Relaxed crystal structures

MgIn3SnP5 (P1), relaxed in r2SCAN+rVV10:
{"group": "P1", "cell": {"a": 5.87, "b": 7.191, "c": 7.17, "alpha": 80.23, "beta": 65.85, "gamma": 65.92}, "sites": [["Mg", "1a", 0, 0, 0], ["Sn", "1a", 0.8064, 0.6004, 0.8016], ["In", "1a", 0.595, 0.1994, 0.5996], ["In", "1a", 0.4012, 0.8037, 0.401], ["In", "1a", 0.2127, 0.4006, 0.198], ["P", "1a", 0.146, 0.3009, 0.9035], ["P", "1a", 0.9485, 0.8999, 0.7022], ["P", "1a", 0.7557, 0.4997, 0.5025], ["P", "1a", 0.5569, 0.0987, 0.2965], ["P", "1a", 0.3574, 0.7046, 0.0953]]}

MgIn4P4Te (Imm2), relaxed in r2SCAN+rVV10:
{"group": "Imm2", "cell": {"a": 4.201, "b": 21.348, "c": 5.989}, "sites": [["Mg", "2a", 0, 0, 0.98], ["In", "4d", 0, 0.1996, 0.0242], ["In", "4d", 0, 0.3876, 0.0408], ["Te", "2b", 0, 0.5, 0.7799], ["P", "4d", 0, 0.103, 0.7764], ["P", "4d", 0, 0.2965, 0.7692]]}

MgIn4P4Te (R3m), relaxed in r2SCAN+rVV10:
{"group": "R3m", "cell": {"a": 4.209, "c": 52.399}, "sites": [["Mg", "3a", 0, 0, 0], ["Te", "3a", 0, 0, 0.3571], ["In", "3a", 0, 0, 0.4107], ["P", "3a", 0, 0, 0.7591], ["In", "3a", 0, 0, 0.8083], ["P", "3a", 0, 0, 0.1569], ["In", "3a", 0, 0, 0.2061], ["P", "3a", 0, 0, 0.5546], ["In", "3a", 0, 0, 0.6037], ["P", "3a", 0, 0, 0.9527]]}

MgIn4P4Te (P3m1), relaxed in r2SCAN+rVV10:
{"group": "P3m1", "cell": {"a": 4.153, "c": 17.227}, "sites": [["Mg", "1a", 0, 0, 0], ["Te", "1b", "1/3", "2/3", 0.0802], ["In", "1b", "1/3", "2/3", 0.241], ["P", "1c", "2/3", "1/3", 0.2902], ["In", "1c", "2/3", "1/3", 0.4381], ["P", "1a", 0, 0, 0.4878], ["In", "1a", 0, 0, 0.6357], ["P", "1b", "1/3", "2/3", 0.6851], ["In", "1b", "1/3", "2/3", 0.8328], ["P", "1c", "2/3", "1/3", 0.8932]]}

MgIn3SnP5 (Cm), relaxed in r2SCAN+rVV10:
{"group": "Im", "cell": {"a": 20.713, "b": 4.138, "c": 5.889, "beta": 89.89}, "sites": [["Mg", "2a", 0, 0, 0], ["In", "2a", 0.202, 0, -0.0169], ["In", "2a", 0.4035, 0, 0], ["Sn", "2a", 0.5989, 0, -0.0189], ["In", "2a", 0.8029, 0, -0.0088], ["P", "2a", 0.1, 0, 0.7383], ["P", "2a", 0.3029, 0, 0.7429], ["P", "2a", 0.502, 0, 0.7383], ["P", "2a", 0.7003, 0, 0.7405], ["P", "2a", 0.9023, 0, 0.7471]]}

MgIn4P4Te (P1), relaxed in r2SCAN+rVV10:
{"group": "P1", "cell": {"a": 6, "b": 7.309, "c": 7.362, "alpha": 80.26, "beta": 65.71, "gamma": 66.04}, "sites": [["Mg", "1a", 0, 0, 0], ["In", "1a", 0.7825, 0.6515, 0.7863], ["In", "1a", 0.6658, 0.2104, 0.5633], ["In", "1a", 0.4152, 0.8261, 0.3919], ["In", "1a", 0.2339, 0.4348, 0.2213], ["Te", "1a", 0.1708, 0.3227, 0.8953], ["P", "1a", 0.9756, 0.9207, 0.6903], ["P", "1a", 0.7673, 0.5287, 0.4888], ["P", "1a", 0.5708, 0.1193, 0.2936], ["P", "1a", 0.3623, 0.7346, 0.0963]]}

LiMgIn3P4 (I222), relaxed in r2SCAN+rVV10:
{"group": "I222", "cell": {"a": 5.959, "b": 5.908, "c": 11.775}, "sites": [["Mg", "2a", 0, 0, 0], ["Li", "2b", 0.5, 0, 0], ["In", "2c", 0, 0, 0.5], ["In", "4j", 0, 0.5, 0.2423], ["P", "8k", 0.2534, 0.243, 0.1238]]}

MgIn3SnP5 (C2221), relaxed in r2SCAN+rVV10:
{"group": "C222_1", "cell": {"a": 5.885, "b": 29.113, "c": 5.88}, "sites": [["Mg", "4b", 0, 0.151, 0.25], ["In", "4b", 0, 0.5498, 0.25], ["In", "4b", 0, 0.7498, 0.25], ["In", "4b", 0, 0.9487, 0.25], ["Sn", "4b", 0, 0.3503, 0.25], ["P", "4a", 0.7549, 0, 0], ["P", "8c", 0.2481, 0.3007, 0.0028], ["P", "8c", 0.2498, 0.3987, 0.5024]]}

MgIn3SnP5 (P21), relaxed in r2SCAN+rVV10:
{"group": "P2_1", "cell": {"a": 8.304, "b": 6.793, "c": 17.995, "beta": 96.65}, "sites": [["Mg", "2a", 0.2831, -0.0005, 0.1338], ["Mg", "2a", 0.1848, 0, 0.7367], ["Sn", "2a", 0.7835, -0.0003, 0.1319], ["Sn", "2a", 0.6826, 0.0007, 0.7311], ["In", "2a", 0.9808, 0.0004, 0.9327], ["In", "2a", 0.4854, 0.0004, 0.9332], ["In", "2a", 0.0843, 0.001, 0.3333], ["In", "2a", 0.5809, 0.0016, 0.3311], ["In", "2a", 0.8809, 0.0012, 0.5346], ["In", "2a", 0.3861, 0.0007, 0.5331], ["P", "2a", 0.2846, 0.3731, 0.1367], ["P", "2a", 0.1835, 0.374, 0.7354], ["P", "2a", 0.7827, 0.3705, 0.131], ["P", "2a", 0.685, 0.3711, 0.734], ["P", "2a", 0.984, 0.3772, 0.9326], ["P", "2a", 0.482, 0.3773, 0.9321], ["P", "2a", 0.0812, 0.3776, 0.331], ["P", "2a", 0.5841, 0.378, 0.3319], ["P", "2a", 0.8843, 0.3768, 0.532], ["P", "2a", 0.3824, 0.3762, 0.5349]]}
